Relaxed point defects in TmSm3O6 (Ia-3)

Each is one defect in a periodic cell, named by the atoms that it adds and removes. Nearby atoms may have rearranged, and its site needn't be the most stable one. Unless it was free, the lattice is the bulk crystal's, which may come from another functional.

One interstitial O atom (O97Sm48Tm16, charge -2), relaxed in r2SCAN+rVV10:
161
Lattice="-10.7646 -10.7646 0 -10.7646 0 -10.7646 0 -10.7646 -10.7646" pbc="T T T"
O -20.287 -20.286 -20.286
O -12.431 -12.074 -20.336
O -14.939 -14.481 -20.2
O -17.488 -17.384 -19.904
Tm -19.026 -19.025 -19.025
Sm -11.017 -10.632 -18.964
Sm -15.819 -16.165 -18.848
Tm -13.428 -13.43 -18.833
O -17.476 -14.935 -17.816
O -14.822 -11.977 -17.821
O -9.474 -9.593 -17.606
O -17.385 -19.903 -17.488
O -14.936 -17.816 -17.475
O -11.973 -12.443 -17.473
O -19.903 -17.489 -17.385
O -14.484 -14.826 -17.365
O -12.437 -9.417 -17.386
Sm -16.14 -13.459 -16.499
Sm -10.766 -8.069 -16.474
Sm -18.847 -15.819 -16.165
Sm -13.423 -11.113 -16.183
Sm -13.46 -16.499 -16.139
Sm -8.056 -10.427 -16.119
Sm -16.165 -18.848 -15.818
Sm -10.771 -13.456 -15.802
O -14.481 -20.2 -14.939
O -17.816 -17.476 -14.935
O -12.431 -14.829 -14.921
O -9.103 -12.102 -14.914
O -14.455 -9.437 -14.939
O -11.977 -17.821 -14.821
O -17.366 -14.484 -14.826
O -14.922 -12.431 -14.828
O -9.551 -9.083 -14.766
O -11.983 -7.035 -14.8
O -14.827 -17.366 -14.483
O -20.201 -14.939 -14.481
O -9.437 -14.939 -14.455
O -12.087 -11.975 -14.477
O -6.697 -9.533 -14.452
Sm -16.499 -16.14 -13.458
Tm -13.455 -13.454 -13.454
Tm -8.078 -13.457 -13.452
Sm -15.803 -10.771 -13.455
Sm -10.409 -10.765 -13.451
Sm -5.019 -10.756 -13.456
Tm -13.453 -8.077 -13.456
Tm -13.43 -18.834 -13.427
Sm -11.113 -16.184 -13.422
Tm -18.834 -13.428 -13.43
Tm -8.071 -8.072 -13.449
Sm -11.117 -5.375 -13.449
O -12.074 -20.336 -12.43
O -9.417 -17.386 -12.437
O -14.829 -14.922 -12.431
O -17.473 -11.972 -12.443
O -6.707 -11.967 -12.434
O -12.081 -9.548 -12.428
O -9.441 -6.594 -12.426
O -11.975 -14.476 -12.087
O -20.336 -12.43 -12.073
O -9.549 -12.428 -12.081
O -14.914 -9.102 -12.102
O -4.173 -9.089 -12.091
O -6.592 -7.042 -12.092
O -11.985 -3.722 -12.088
O -12.444 -17.473 -11.972
O -17.821 -14.822 -11.977
O -7.035 -14.8 -11.983
O -14.477 -12.087 -11.974
O -3.723 -12.089 -11.985
O -9.091 -9.436 -11.961
O -12.435 -6.707 -11.966
Sm -16.184 -13.422 -11.112
Sm -5.375 -13.449 -11.116
Sm -10.763 -8.073 -11.117
Sm -10.632 -18.964 -11.017
Sm -8.069 -16.474 -10.765
Sm -13.456 -15.803 -10.771
Sm -8.073 -11.117 -10.762
Sm -13.451 -10.409 -10.765
Sm -2.702 -10.386 -10.754
Sm -8.072 -5.741 -10.763
Sm -13.456 -5.019 -10.755
Sm -18.964 -11.017 -10.632
Sm -10.766 -13.451 -10.409
Sm -16.119 -8.056 -10.426
Sm -5.389 -8.066 -10.408
Sm -10.754 -2.702 -10.386
O -9.083 -14.766 -9.551
O -17.607 -9.474 -9.593
O -7.063 -9.435 -9.55
O -3.754 -6.686 -9.55
O -9.594 -17.607 -9.474
O -12.429 -12.081 -9.548
O -1.406 -8.993 -9.475
O -14.453 -6.696 -9.532
O -9.09 -4.112 -9.54
O -14.939 -14.455 -9.437
O -17.386 -12.437 -9.417
O -6.594 -12.426 -9.44
O -11.962 -9.091 -9.436
O -9.551 -7.063 -9.435
O -12.102 -14.914 -9.102
O -9.437 -11.961 -9.09
O -14.767 -9.551 -9.082
O -4.112 -9.541 -9.09
O -6.714 -6.594 -9.092
O -12.091 -4.173 -9.088
O -9.475 -1.406 -8.993
Sm -10.427 -16.119 -8.055
Tm -13.457 -13.452 -8.077
Tm -8.072 -13.449 -8.07
Sm -16.474 -10.765 -8.069
Sm -11.117 -10.763 -8.072
Sm -5.741 -10.763 -8.072
Tm -13.449 -8.07 -8.071
Tm -8.073 -8.072 -8.072
Tm -2.722 -8.059 -8.064
Sm -10.409 -5.389 -8.064
Sm -5.033 -5.364 -8.076
Tm -8.064 -2.722 -8.059
O -9.435 -9.551 -7.062
O -14.8 -11.983 -7.034
O -12.093 -6.592 -7.041
O -1.347 -6.576 -7.033
O -6.695 -4.196 -7.009
O -9.533 -14.453 -6.696
O -11.967 -12.435 -6.706
O -6.594 -9.092 -6.714
O -4.197 -7.01 -6.694
O -9.551 -3.754 -6.685
O -7.042 -12.093 -6.591
O -12.426 -9.441 -6.593
O -9.092 -6.714 -6.593
O -3.703 -4.048 -6.596
O -7.034 -1.347 -6.576
Sm -10.764 -8.072 -5.74
Sm -5.376 -2.692 -5.726
Sm -13.449 -11.117 -5.375
Sm -8.065 -10.408 -5.388
Sm -2.693 -5.727 -5.376
Sm -8.075 -5.033 -5.364
Sm -10.755 -13.456 -5.019
Sm -5.364 -8.076 -5.032
O -9.089 -12.091 -4.173
O -7.01 -6.695 -4.196
O -1.667 -4.052 -4.162
O -9.541 -9.09 -4.111
O -4.162 -1.668 -4.052
O -6.597 -3.702 -4.048
O -6.686 -9.551 -3.754
O -12.089 -11.985 -3.723
O -4.049 -6.596 -3.702
Sm -10.386 -10.754 -2.702
Tm -8.059 -8.064 -2.721
Sm -5.727 -5.375 -2.692
Tm -2.68 -2.68 -2.68
O -4.052 -4.162 -1.667
O -8.994 -9.475 -1.405
O -6.577 -7.033 -1.347
